Relaxed crystal structures

NaOsO3 (Pnma), no spin, relaxed in r2SCAN:
{"group": "Pnma", "cell": {"a": 5.371, "b": 7.536, "c": 5.304}, "sites": [["Na", "4c", 0.0364, 0.25, 0.4889], ["Os", "4a", 0, 0, 0], ["O", "4c", 0.4913, 0.25, 0.5842], ["O", "8d", 0.2136, 0.5406, 0.712]]}

AgRuO3 (R-3c), relaxed in r2SCAN:
{"group": "R-3c", "cell": {"a": 5.23, "c": 32.228}, "sites": [["Ag", "12c", 0, 0, 0.0694], ["Ru", "12c", 0, 0, 0.3313], ["O", "36f", 0.3774, -0.0059, 0.0331]]}

MgReO3 (R3c), relaxed in r2SCAN:
{"group": "R3c", "cell": {"a": 5.16, "c": 13.907}, "sites": [["Mg", "6a", 0, 0, 0.287], ["Re", "6a", 0, 0, -0.0093], ["O", "18b", 0.0372, 0.3508, 0.0655]]}
